Relaxed structures: Cmcm BaPd(010) on P4132 Nb3Al2C(100)

5 cells of BaPd(010) on 2 of Nb3Al2C(100), with [10-2] along [011]; the film is strained by +1.9% and −2.9% in the plane and +1.0% along its normal. The learned potential PET-MAD placed the film on the substrate, for up to three pairs of terminations. DFT then relaxed up to 6 Å on each side of the interface, with the rest of the substrate held and the rest of the film rigid, and the same atoms of each slab alone.

The interface (28 Al, 20 Ba, 14 C, 42 Nb and 20 Pd atoms), relaxed in r2SCAN+rVV10:
124
Lattice="7.0812 7.0812 0 -7.0812 7.0812 0 0 0 36" pbc="T T F"
Al -4.86 9.173 6.579
Al 2.221 9.173 6.579
Nb -0.238 0.921 6.803
Nb -0.238 8.002 6.803
Nb 0.284 4.331 7.331
Nb 0.283 11.413 7.331
Al -2.228 5.972 7.388
Al 4.853 5.972 7.388
C -0.903 2.674 7.771
C -0.903 9.755 7.771
Nb -5.025 6.737 8.017
Nb 2.056 6.737 8.017
Al -4.041 4.046 8.154
Al 3.04 4.046 8.154
Nb -2.639 8.597 8.416
Nb 4.442 8.597 8.416
Nb 0.87 2.095 9.109
Nb 0.87 9.177 9.109
Al -0.485 6.569 9.208
Al -0.485 13.65 9.208
Nb -1.438 3.858 9.602
C -4.421 7.979 9.629
C 2.661 7.979 9.629
Nb -1.438 10.939 9.602
Al 1.28 4.802 9.998
Al 1.28 11.883 9.998
Nb -3.22 6.193 10.182
Nb 3.861 6.193 10.182
Nb -3.845 9.734 10.823
Nb 3.236 9.734 10.823
Al -1.275 8.349 10.994
Al 5.806 8.349 10.994
C -2.651 4.428 11.379
Nb -5.623 7.383 11.396
Nb 1.458 7.383 11.396
C -2.651 11.509 11.379
Al 0.497 3.045 11.789
Al 0.497 10.127 11.789
Nb -0.885 5.627 11.955
Nb -0.885 12.709 11.955
Nb -4.426 4.994 12.588
Nb 2.655 4.994 12.588
Al -3.042 7.58 12.77
Al 4.039 7.58 12.77
Nb -2.075 3.236 13.161
C 0.886 6.188 13.165
Nb -2.096 10.308 13.167
C 0.889 13.264 13.166
Al 2.273 9.352 13.546
Al -4.819 9.342 13.56
Nb -0.298 0.881 13.718
Nb -0.328 7.948 13.717
Nb 0.325 4.421 14.361
Nb 0.326 11.493 14.363
Al 4.801 5.799 14.533
Al -2.266 5.811 14.574
Nb 2.081 6.754 14.948
C -0.891 9.689 14.913
C -0.865 2.625 14.957
Nb -4.995 6.724 14.965
Al 3.006 4.028 15.326
Al 3.029 11.126 15.345
Nb -2.7 8.539 15.523
Nb 4.425 8.555 15.465
Nb 0.875 9.182 16.1
Nb 0.905 2.066 16.201
Al -0.519 6.602 16.346
Al -0.474 13.607 16.257
Nb -1.436 3.839 16.646
Nb -1.542 10.92 16.577
C -4.398 7.887 16.733
C 2.685 8.039 16.68
Al 1.234 4.737 17.139
Nb 3.942 6.299 17.248
Al 1.246 11.741 17.232
Nb -3.179 6.135 17.423
Nb -3.821 9.581 17.949
Nb 3.379 9.744 17.853
C 4.106 4.398 18.09
Al 5.874 8.279 18.067
Nb 1.45 7.353 18.182
Al -1.291 8.451 18.164
Nb -5.663 7.195 18.282
C -2.648 4.39 18.44
Pd 0.708 9.797 18.972
Pd 2.519 5.134 19.302
Pd -3.351 8.031 19.993
Ba 0.639 2.949 20.28
Ba -0.857 6.028 20.304
Ba -1.483 11.554 20.297
Pd 6.881 7.239 20.428
Ba -4.461 4.849 20.558
Ba 3.731 8.125 20.813
Pd -0.601 8.916 21.476
Pd 2.039 5.308 21.932
Pd -5.178 7.426 22.191
Pd -3.085 3.435 22.993
Pd -0.326 4.413 23.007
Pd 4.542 5.958 23.01
Ba -3.746 10.062 23.263
Ba 0.415 11.647 23.521
Ba 1.596 7.575 23.64
Ba -0.809 1.485 23.714
Ba -2.543 6.296 23.741
Ba 0.396 4.573 26.247
Ba 4.645 5.99 26.247
Ba -5.269 7.406 26.247
Ba -1.02 8.822 26.247
Ba 3.228 10.238 26.247
Pd -1.017 1.744 27.072
Pd -2.434 5.993 27.072
Pd 1.815 7.409 27.072
Pd -3.85 10.242 27.072
Pd 0.399 11.658 27.072
Pd 1.106 2.448 28.625
Pd -4.559 5.281 28.625
Pd -0.31 6.697 28.625
Pd 3.938 8.113 28.625
Pd -1.727 10.946 28.625
Ba -1.726 3.867 29.604
Ba 2.522 5.283 29.604
Ba -3.143 8.116 29.604
Ba 1.106 9.532 29.604
Ba -0.31 13.781 29.604

The strained slab of Cmcm BaPd(010) alone (20 Ba and 20 Pd atoms), relaxed in r2SCAN+rVV10:
40
Lattice="7.0812 7.0812 0 -7.0812 7.0812 0 0 0 22.4" pbc="T T F"
Ba 1.099 2.5 6.556
Ba -4.572 5.343 6.556
Ba -0.317 6.745 6.552
Ba 3.928 8.173 6.554
Ba -1.737 10.998 6.551
Pd -1.734 3.92 7.539
Pd 2.514 5.337 7.533
Pd -3.153 8.167 7.536
Pd 1.09 9.584 7.53
Pd -0.32 13.835 7.536
Pd 0.394 4.631 9.085
Pd 4.638 6.048 9.088
Pd -5.28 7.464 9.093
Pd -1.03 8.879 9.088
Pd 3.211 10.296 9.085
Ba -1.026 1.796 9.909
Ba -2.442 6.045 9.909
Ba 1.807 7.461 9.906
Ba -3.856 10.296 9.91
Ba 0.389 11.709 9.908
Ba 0.388 4.624 12.492
Ba 4.637 6.041 12.492
Ba -5.277 7.457 12.492
Ba -1.028 8.873 12.492
Ba 3.221 10.289 12.492
Pd -1.025 1.795 13.317
Pd -2.441 6.044 13.317
Pd 1.807 7.46 13.317
Pd -3.858 10.293 13.317
Pd 0.391 11.709 13.317
Pd 1.098 2.499 14.87
Pd -4.567 5.332 14.87
Pd -0.318 6.748 14.87
Pd 3.93 8.164 14.87
Pd -1.735 10.997 14.87
Ba -1.734 3.918 15.849
Ba 2.515 5.334 15.849
Ba -3.15 8.167 15.849
Ba 1.098 9.583 15.849
Ba -0.318 13.832 15.849

The interface (28 Al, 20 Ba, 14 C, 42 Nb and 20 Pd atoms), relaxed in r2SCAN+rVV10:
124
Lattice="7.0812 7.0812 0 -7.0812 7.0812 0 0 0 35.84" pbc="T T F"
Nb -3.674 9.784 6.546
Nb 3.408 9.784 6.546
Al -1.211 1.227 6.642
Al -1.211 8.309 6.642
C -2.685 4.335 7.042
C -2.685 11.416 7.042
Nb -5.634 7.479 7.224
Nb 1.447 7.479 7.224
Al 0.618 3.098 7.295
Al 0.618 10.18 7.295
Nb -1.05 5.552 7.544
Nb -1.05 12.633 7.544
Nb -4.407 5.018 8.184
Nb 2.674 5.018 8.184
Al -3.059 7.577 8.349
Al 4.022 7.577 8.349
C 0.828 6.151 8.68
C 0.828 13.232 8.68
Nb -2.078 3.198 8.832
Nb -2.078 10.279 8.832
Al 2.272 2.285 9.16
Al 2.272 9.366 9.16
Nb -0.31 0.871 9.352
Nb -0.31 7.952 9.352
Nb 0.309 4.458 9.936
Nb 0.309 11.539 9.936
Al -2.277 5.825 10.126
Al 4.804 5.825 10.126
C -0.851 2.649 10.538
Nb -5.009 6.78 10.511
Nb 2.072 6.78 10.511
C -0.85 9.731 10.538
Al -4.047 4.059 10.91
Al 3.035 4.059 10.91
Nb -2.651 8.54 11.124
Nb 4.43 8.54 11.124
Nb 0.885 2.087 11.727
Nb 0.885 9.168 11.727
Al -0.498 6.583 11.909
Al 6.583 6.583 11.909
Nb -1.454 3.857 12.296
C -4.426 7.966 12.296
C 2.655 7.966 12.296
Nb -1.454 10.938 12.296
Al 1.272 4.813 12.683
Al 1.272 11.894 12.683
Nb -3.223 6.212 12.842
Nb 3.857 6.197 12.851
Nb -3.846 9.752 13.504
Nb 3.22 9.753 13.485
Al -1.26 1.275 13.682
Al -1.26 8.364 13.697
C -2.665 4.479 14.05
C 4.43 4.458 14.083
Nb -5.614 7.405 14.084
Nb 1.459 7.403 14.081
Al 0.527 3.027 14.457
Al 0.512 10.13 14.481
Nb -0.871 5.632 14.64
Nb -0.852 12.701 14.658
Nb -4.429 5.01 15.259
Nb 2.636 4.982 15.271
Al 4.044 7.599 15.426
Al -3.029 7.628 15.463
Nb -2.126 3.231 15.754
C 0.806 6.176 15.867
Nb -2.12 10.345 15.859
C 0.827 13.271 15.895
Al 2.264 2.292 16.329
Al 2.277 9.39 16.285
Nb -0.305 0.948 16.402
Nb -0.288 8.034 16.453
Nb 0.242 4.263 16.934
Nb 0.274 11.412 17.039
Al -2.183 5.941 17.244
Al 4.836 5.912 17.244
Nb 2.146 6.795 17.346
Nb -4.955 6.764 17.403
C -1.055 2.733 17.629
C -0.973 9.782 17.718
Al -3.935 4.086 18.026
Nb 4.392 8.629 18.083
Al 2.837 4.136 18.168
Nb -2.573 8.639 18.224
Pd 1.222 12.322 19.492
Pd 3.384 6.434 19.648
Ba 1.077 9.054 19.792
Ba 0.213 1.49 19.851
Ba -0.059 5.344 20.029
Pd -2.817 3.115 20.228
Pd -4.008 9.729 20.223
Ba -1.544 11.556 20.227
Ba -3.535 6.112 20.712
Pd -1.736 8.322 20.989
Pd 1.513 11.521 22.314
Pd -1.092 3.205 22.417
Pd 0.229 7.258 22.645
Pd 4.711 5.932 22.802
Pd -3.829 8.648 22.768
Ba 3.284 8.659 22.933
Ba 1.996 4.411 23.101
Ba -6.627 7.259 23.411
Ba -0.962 10.089 23.554
Ba -2.215 5.787 23.77
Ba -0.914 2.997 26.077
Ba 4.751 5.83 26.077
Ba 0.502 7.246 26.077
Ba -3.746 8.662 26.077
Ba 1.919 11.495 26.077
Pd 1.916 4.417 26.902
Pd -2.333 5.833 26.902
Pd -6.582 7.249 26.902
Pd 3.332 8.665 26.902
Pd -0.917 10.082 26.902
Pd -0.207 5.121 28.456
Pd -4.456 6.537 28.456
Pd 5.457 7.953 28.456
Pd 1.209 9.369 28.456
Pd -3.04 10.786 28.456
Ba 1.208 2.291 29.434
Ba -3.04 3.707 29.434
Ba 2.625 6.54 29.434
Ba -1.624 7.956 29.434
Ba -0.208 12.205 29.434

The interface (28 Al, 20 Ba, 14 C, 42 Nb and 20 Pd atoms), relaxed in r2SCAN+rVV10:
124
Lattice="7.0812 7.0812 0 -7.0812 7.0812 0 0 0 35.84" pbc="T T F"
C -2.552 4.5 6.535
C -2.552 11.582 6.535
Nb -5.492 7.45 6.559
Nb 1.589 7.45 6.559
Al 0.4 2.97 6.698
Al 0.4 10.052 6.698
Nb -0.827 5.526 6.81
Nb -0.827 12.607 6.81
Nb -4.379 4.99 7.342
Nb 2.702 4.99 7.342
Al -2.957 7.614 7.604
Al 4.124 7.614 7.604
C -6.181 6.184 8.005
C 0.901 6.184 8.005
Nb -2.094 3.253 8.171
Nb -2.094 10.335 8.171
Al 2.28 2.288 8.466
Al 2.28 9.369 8.466
Nb -0.319 0.88 8.603
Nb -0.319 7.962 8.603
Nb 0.309 4.469 9.216
Nb 0.309 11.55 9.216
Al -2.279 5.838 9.418
Al 4.802 5.838 9.418
C -0.85 2.65 9.843
Nb -4.982 6.764 9.809
Nb 2.099 6.764 9.809
C -0.85 9.731 9.843
Al -4.04 4.067 10.199
Al 3.041 4.067 10.199
Nb -2.655 8.532 10.409
Nb 4.426 8.532 10.409
Nb 0.891 2.083 11.025
Nb 0.891 9.165 11.025
Al -0.497 6.584 11.197
Al 6.585 6.584 11.197
Nb -1.454 3.857 11.583
C -4.426 7.966 11.583
C 2.655 7.966 11.583
Nb -1.454 10.938 11.583
Al 1.272 4.813 11.97
Al 1.272 11.894 11.97
Nb -3.224 6.196 12.152
Nb 3.857 6.196 12.152
Nb -3.86 9.746 12.788
Nb 3.223 9.752 12.794
Al -1.268 8.353 12.961
Al 5.801 8.352 12.957
C -2.647 4.43 13.383
C 4.416 4.421 13.37
Nb -5.615 7.397 13.35
Nb 1.47 7.406 13.362
Al 0.49 3.047 13.746
Al 0.497 10.13 13.764
Nb -0.875 5.622 13.926
Nb -0.898 12.692 13.92
Nb -4.447 4.97 14.567
Nb 2.638 4.992 14.577
Al -3.027 7.573 14.732
Al 4.032 7.569 14.757
C 0.842 13.27 15.124
Nb -2.11 3.21 15.167
C 0.88 6.214 15.164
Nb -2.114 10.296 15.169
Al 2.262 2.265 15.505
Nb -0.341 0.913 15.614
Nb -0.31 8.004 15.641
Al 2.249 9.327 15.579
Nb 0.251 4.39 16.32
Nb 0.245 11.467 16.343
Al 4.767 5.787 16.528
Al -2.297 5.808 16.583
Nb -4.969 6.815 16.691
Nb 2.106 6.78 16.857
C -0.917 2.688 17.004
C -0.967 9.767 17.004
Al 2.93 11.031 17.321
Al 2.827 3.958 17.358
Nb -2.636 8.546 17.429
Nb 4.549 8.527 17.44
Nb 0.882 1.873 17.966
Al -0.37 6.706 18.081
Nb 0.738 9.216 18.102
Al -0.342 13.632 18.081
Pd -4.18 9.442 19.612
Pd 1.611 7.029 19.703
Pd -0.638 0.89 20.107
Ba 0.117 4.139 20.101
Ba 4.561 5.086 20.06
Ba -4.668 6.036 20.069
Ba 3.465 9.353 20.553
Pd 0.576 10.527 20.716
Ba -1.388 8.182 20.817
Pd 1.37 1.641 21.85
Pd 0.735 6.256 22.236
Pd -1.829 5.392 22.362
Pd 3.455 7.029 22.424
Pd -4.407 4.487 22.783
Pd -1.525 10.344 22.882
Ba -0.262 13.095 23.148
Ba 2.586 4.28 23.434
Ba -1.553 2.798 23.605
Ba 1.153 8.859 23.615
Ba -3.365 7.486 23.729
Ba 1.129 1.645 26.139
Ba -0.288 5.894 26.139
Ba 3.961 7.31 26.139
Ba -1.704 10.143 26.139
Ba 2.545 11.559 26.139
Pd -1.701 3.065 26.963
Pd 2.548 4.481 26.963
Pd -3.117 7.314 26.963
Pd 1.132 8.73 26.963
Pd -0.285 12.979 26.963
Pd 0.422 3.769 28.517
Pd 4.671 5.185 28.517
Pd -5.243 6.602 28.517
Pd -0.994 8.018 28.517
Pd 3.255 9.434 28.517
Ba -2.41 5.188 29.495
Ba 1.839 6.604 29.495
Ba 6.088 8.02 29.495
Ba -3.826 9.437 29.495
Ba 0.423 10.853 29.495
